Relaxed surfaces of MgAg (Pm-3m)

Miller indices refer to the conventional cell with roughly a = 3.3 Å. A slab's termination, or an adsorbate's site, needn't be the most stable one. Unless it was free, the lattice is the bulk crystal's, which may come from another functional.

A (110) slab (4 Ag and 4 Mg atoms), relaxed in RPBE:
8
Lattice="3.3806 0 0 0 4.781 0 0 0 21.5714" pbc="T T F"
Mg 0 0 7.169
Ag 1.69 2.39 7.233
Ag 1.69 0 9.616
Mg 0 2.39 9.576
Mg 0 0 11.995
Ag 1.69 2.39 11.955
Ag 1.69 0 14.339
Mg 0 2.39 14.402

A (110) slab with H2O added as an adsorbate (16 Ag, 2 H, 16 Mg and 1 O atoms), relaxed in RPBE with the first 16 atoms held:
35
Lattice="6.7613 4.781 0 -6.7613 4.781 0 0 0 21.5714" pbc="T T F"
Mg 0 0 5.919
Mg -3.381 4.781 5.919
Mg 0 4.781 5.919
Mg 3.381 4.781 5.919
Ag -1.69 2.39 5.983
Ag 1.69 2.39 5.983
Ag -1.69 7.171 5.983
Ag 1.69 7.171 5.983
Mg -3.381 2.39 8.326
Mg 0 2.39 8.326
Mg 3.381 2.39 8.326
Mg 0 7.171 8.326
Ag -5.071 4.781 8.366
Ag -1.69 4.781 8.366
Ag 1.69 4.781 8.366
Ag 5.071 4.781 8.366
Mg -3.381 4.783 10.723
Mg 3.38 4.779 10.723
Ag -1.681 7.171 10.707
Ag 1.69 7.171 10.711
Ag -1.665 2.39 10.792
Ag 1.655 2.39 10.786
Mg 0.001 4.784 10.757
Mg 0.001 9.559 10.757
Ag -5.045 4.77 13.071
Ag -1.714 4.791 13.07
Ag 1.717 4.792 13.071
Ag 5.047 4.771 13.07
Mg -3.355 7.171 13.141
Mg 0.005 7.171 13.172
Mg 3.355 7.171 13.166
Mg -0.021 2.39 13.333
O 0.195 2.39 15.536
H 0.736 1.614 15.782
H 0.736 3.167 15.782

A (110) slab with H2O added as an adsorbate (16 Ag, 2 H, 16 Mg and 1 O atoms), relaxed in RPBE with the first 16 atoms held:
35
Lattice="6.7613 4.781 0 -6.7613 4.781 0 0 0 21.5714" pbc="T T F"
Mg 0 0 5.919
Mg -3.381 4.781 5.919
Mg 0 4.781 5.919
Mg 3.381 4.781 5.919
Ag -1.69 2.39 5.983
Ag 1.69 2.39 5.983
Ag -1.69 7.171 5.983
Ag 1.69 7.171 5.983
Mg -3.381 2.39 8.326
Mg 0 2.39 8.326
Mg 3.381 2.39 8.326
Mg 0 7.171 8.326
Ag -5.071 4.781 8.366
Ag -1.69 4.781 8.366
Ag 1.69 4.781 8.366
Ag 5.071 4.781 8.366
Ag -1.69 2.389 10.744
Ag 1.692 2.391 10.721
Ag -1.69 7.171 10.725
Ag 1.689 7.172 10.721
Mg -6.757 4.781 10.752
Mg -3.385 4.78 10.76
Mg 0.004 4.78 10.76
Mg 3.377 4.781 10.752
Ag -5.085 4.783 13.118
Ag -1.69 4.787 13.095
Ag 1.704 4.783 13.118
Ag 5.071 4.768 13.083
Mg -3.384 2.396 13.188
Mg 0.003 2.396 13.188
Mg 3.375 2.387 13.18
Mg 0.006 7.168 13.18
H -0.929 0.973 16.472
O -1.69 1.573 16.547
H 4.31 5.754 16.472

A (110) slab with NH3 added as an adsorbate (16 Ag, 3 H, 16 Mg and 1 N atoms), relaxed in RPBE with the first 16 atoms held:
36
Lattice="6.7613 4.781 0 -6.7613 4.781 0 0 0 21.5714" pbc="T T F"
Mg 0 0 5.919
Mg -3.381 4.781 5.919
Mg 0 4.781 5.919
Mg 3.381 4.781 5.919
Ag -1.69 2.39 5.983
Ag 1.69 2.39 5.983
Ag -1.69 7.171 5.983
Ag 1.69 7.171 5.983
Mg -3.381 2.39 8.326
Mg 0 2.39 8.326
Mg 3.381 2.39 8.326
Mg 0 7.171 8.326
Ag -5.071 4.781 8.366
Ag -1.69 4.781 8.366
Ag 1.69 4.781 8.366
Ag 5.071 4.781 8.366
Mg -0.003 0.005 10.714
Ag 1.693 2.396 10.702
Mg 0.002 4.787 10.714
Ag -1.695 7.177 10.701
Ag -1.73 2.397 10.806
Mg -3.381 4.791 10.761
Mg 3.381 4.782 10.761
Ag 1.73 7.178 10.807
Mg 0.032 2.4 13.148
Ag -5.113 4.803 13.062
Ag -1.651 4.802 13.064
Ag 1.658 4.781 13.069
Ag 5.102 4.782 13.071
Mg -0.033 7.181 13.146
Mg 3.38 2.398 13.165
Mg -3.381 2.404 13.37
N -3.4 2.458 15.626
H -2.544 2.877 16
H -4.183 3.019 15.973
H 3.274 6.304 16.035

A (110) slab with NH3 added as an adsorbate (16 Ag, 3 H, 16 Mg and 1 N atoms), relaxed in RPBE with the first 16 atoms held:
36
Lattice="6.7613 4.781 0 -6.7613 4.781 0 0 0 21.5714" pbc="T T F"
Mg 0 0 5.919
Mg -3.381 4.781 5.919
Mg 0 4.781 5.919
Mg 3.381 4.781 5.919
Ag -1.69 2.39 5.983
Ag 1.69 2.39 5.983
Ag -1.69 7.171 5.983
Ag 1.69 7.171 5.983
Mg -3.381 2.39 8.326
Mg 0 2.39 8.326
Mg 3.381 2.39 8.326
Mg 0 7.171 8.326
Ag -5.071 4.781 8.366
Ag -1.69 4.781 8.366
Ag 1.69 4.781 8.366
Ag 5.071 4.781 8.366
Ag -1.694 2.392 10.722
Ag -1.687 7.173 10.722
Ag 1.69 7.173 10.724
Ag 1.69 2.392 10.772
Mg -3.37 4.786 10.751
Mg -0.01 4.779 10.752
Mg 3.391 4.779 10.752
Mg 6.75 4.786 10.751
Ag -5.071 4.743 13.051
Ag -1.69 4.783 13.129
Ag 1.69 4.823 13.052
Ag 5.071 4.783 13.129
Mg -3.361 2.393 13.184
Mg 0.008 2.392 13.196
Mg 3.372 2.392 13.196
Mg -0.02 7.174 13.184
N 1.69 2.423 15.981
H 1.69 1.474 16.363
H 0.873 2.9 16.371
H 2.508 2.9 16.371
